Relaxed surfaces of Y2GaTc3 (P63/mmc)

Miller indices refer to the conventional cell with roughly a = 5.3 Å, c = 9.0 Å. A slab's termination, or an adsorbate's site, needn't be the most stable one. Unless it was free, the lattice is the bulk crystal's, which may come from another functional.

A (0001) slab with N added as an adsorbate (4 Ga, 1 N, 12 Tc and 8 Y atoms), relaxed in r2SCAN with the first 15 atoms held:
25
Lattice="5.3105 0 0 0 9.198 0 0 0 24.322" pbc="T T F"
Ga 0 9.191 6.521
Y 0 3.052 7.042
Y 2.655 7.679 6.984
Tc 0 7.613 8.63
Tc 1.338 0.8 8.651
Tc 3.973 0.8 8.651
Tc 2.655 3.052 8.697
Tc 1.322 5.354 8.68
Tc 3.989 5.354 8.68
Y 0 3.087 10.317
Y 2.655 7.649 10.279
Ga 2.655 4.609 10.909
Ga 0 9.188 10.913
Y 2.655 1.512 11.505
Y 0 6.148 11.543
Tc 0.022 1.579 13.116
Tc 3.974 8.361 13.143
Tc 1.185 8.526 13.087
Tc 1.409 3.753 13.202
Tc 4.063 3.766 13.217
Tc 2.781 6.086 13.228
N 2.376 7.842 14.456
Y 2.702 1.225 14.803
Y 0.426 6.225 14.867
Ga 2.868 4.427 15.362

A (0001) slab with N added as an adsorbate (4 Ga, 1 N, 12 Tc and 8 Y atoms), relaxed in r2SCAN with the first 15 atoms held:
25
Lattice="5.3105 0 0 0 9.198 0 0 0 24.322" pbc="T T F"
Ga 0 9.191 6.521
Y 0 3.052 7.042
Y 2.655 7.679 6.984
Tc 0 7.613 8.63
Tc 1.338 0.8 8.651
Tc 3.973 0.8 8.651
Tc 2.655 3.052 8.697
Tc 1.322 5.354 8.68
Tc 3.989 5.354 8.68
Y 0 3.087 10.317
Y 2.655 7.649 10.279
Ga 2.655 4.609 10.909
Ga 0 9.188 10.913
Y 2.655 1.512 11.505
Y 0 6.148 11.543
Tc 0 1.389 13.114
Tc 1.359 8.45 13.135
Tc 3.951 8.45 13.135
Tc 1.325 3.93 13.212
Tc 3.985 3.93 13.212
Tc 2.655 6.261 13.193
N 0 2.774 14.395
Y 2.655 1.778 14.799
Y 0 6.304 14.857
Ga 2.655 4.823 15.332

A (0001) slab with N added as an adsorbate (4 Ga, 1 N, 12 Tc and 8 Y atoms), relaxed in r2SCAN with the first 15 atoms held:
25
Lattice="5.3105 0 0 0 9.198 0 0 0 24.322" pbc="T T F"
Ga 0 9.191 6.521
Y 0 3.052 7.042
Y 2.655 7.679 6.984
Tc 0 7.613 8.63
Tc 1.338 0.8 8.651
Tc 3.973 0.8 8.651
Tc 2.655 3.052 8.697
Tc 1.322 5.354 8.68
Tc 3.989 5.354 8.68
Y 0 3.087 10.317
Y 2.655 7.649 10.279
Ga 2.655 4.609 10.909
Ga 0 9.188 10.913
Y 2.655 1.512 11.505
Y 0 6.148 11.543
Tc 3.819 8.338 13.024
Tc 0.142 1.577 13.147
Tc 1.328 8.527 13.145
Tc 1.338 3.818 13.218
Tc 4.051 3.875 13.203
Tc 2.673 6.107 13.192
N 4.975 9.043 14.475
Y 3.168 1.388 14.836
Y 0.009 6.568 14.878
Ga 2.737 4.63 15.344

A (0001) slab (4 Ga, 12 Tc and 8 Y atoms), relaxed in r2SCAN with the first 15 atoms held:
24
Lattice="5.3105 0 0 0 9.198 0 0 0 24.322" pbc="T T F"
Ga 0 9.191 6.521
Y 0 3.052 7.042
Y 2.655 7.679 6.984
Tc 0 7.613 8.63
Tc 1.338 0.8 8.651
Tc 3.973 0.8 8.651
Tc 2.655 3.052 8.697
Tc 1.322 5.354 8.68
Tc 3.989 5.354 8.68
Y 0 3.087 10.317
Y 2.655 7.649 10.279
Ga 2.655 4.609 10.909
Ga 0 9.188 10.913
Y 2.655 1.512 11.505
Y 0 6.148 11.543
Tc 0.003 1.546 13.12
Tc 1.339 8.446 13.139
Tc 3.976 8.445 13.14
Tc 1.318 3.809 13.173
Tc 4.002 3.806 13.172
Tc 2.659 6.173 13.193
Y 2.661 1.541 14.774
Y 0.006 6.131 14.836
Ga 2.662 4.601 15.306

A (0001) slab with O added as an adsorbate (4 Ga, 1 O, 12 Tc and 8 Y atoms), relaxed in r2SCAN with the first 15 atoms held:
25
Lattice="5.3105 0 0 0 9.198 0 0 0 24.322" pbc="T T F"
Ga 0 9.191 6.521
Y 0 3.052 7.042
Y 2.655 7.679 6.984
Tc 0 7.613 8.63
Tc 1.338 0.8 8.651
Tc 3.973 0.8 8.651
Tc 2.655 3.052 8.697
Tc 1.322 5.354 8.68
Tc 3.989 5.354 8.68
Y 0 3.087 10.317
Y 2.655 7.649 10.279
Ga 2.655 4.609 10.909
Ga 0 9.188 10.913
Y 2.655 1.512 11.505
Y 0 6.148 11.543
Tc 0 1.569 13.086
Tc 1.245 8.443 13.108
Tc 4.066 8.443 13.108
Tc 1.341 3.747 13.196
Tc 3.969 3.747 13.196
Tc 2.655 6.113 13.265
O 2.655 7.999 14.517
Y 2.655 1.254 14.773
Y 0 5.962 14.836
Ga 2.655 4.412 15.347

A (0001) slab with O added as an adsorbate (4 Ga, 1 O, 12 Tc and 8 Y atoms), relaxed in r2SCAN with the first 15 atoms held:
25
Lattice="5.3105 0 0 0 9.198 0 0 0 24.322" pbc="T T F"
Ga 0 9.191 6.521
Y 0 3.052 7.042
Y 2.655 7.679 6.984
Tc 0 7.613 8.63
Tc 1.338 0.8 8.651
Tc 3.973 0.8 8.651
Tc 2.655 3.052 8.697
Tc 1.322 5.354 8.68
Tc 3.989 5.354 8.68
Y 0 3.087 10.317
Y 2.655 7.649 10.279
Ga 2.655 4.609 10.909
Ga 0 9.188 10.913
Y 2.655 1.512 11.505
Y 0 6.148 11.543
Tc 0.113 1.627 13.088
Tc 3.85 8.341 13.087
Tc 1.366 3.793 13.18
Tc 4.037 3.845 13.174
Tc 2.69 6.116 13.192
Tc 1.352 8.462 13.174
O 4.944 0.124 14.524
Y 3.099 1.426 14.822
Y 0.065 6.128 14.831
Ga 2.725 4.529 15.33

A (0001) slab with O added as an adsorbate (4 Ga, 1 O, 12 Tc and 8 Y atoms), relaxed in r2SCAN with the first 15 atoms held:
25
Lattice="5.3105 0 0 0 9.198 0 0 0 24.322" pbc="T T F"
Ga 0 9.191 6.521
Y 0 3.052 7.042
Y 2.655 7.679 6.984
Tc 0 7.613 8.63
Tc 1.338 0.8 8.651
Tc 3.973 0.8 8.651
Tc 2.655 3.052 8.697
Tc 1.322 5.354 8.68
Tc 3.989 5.354 8.68
Y 0 3.087 10.317
Y 2.655 7.649 10.279
Ga 2.655 4.609 10.909
Ga 0 9.188 10.913
Y 2.655 1.512 11.505
Y 0 6.148 11.543
Tc 0.059 1.655 13.111
Tc 3.82 8.334 13.146
Tc 1.338 3.84 13.16
Tc 4.042 3.828 13.156
Tc 2.679 6.134 13.177
Tc 1.299 8.562 13.174
O 5.154 8.322 14.7
Y 2.749 1.63 14.767
Y 0.025 6.22 14.931
Ga 2.706 4.631 15.298
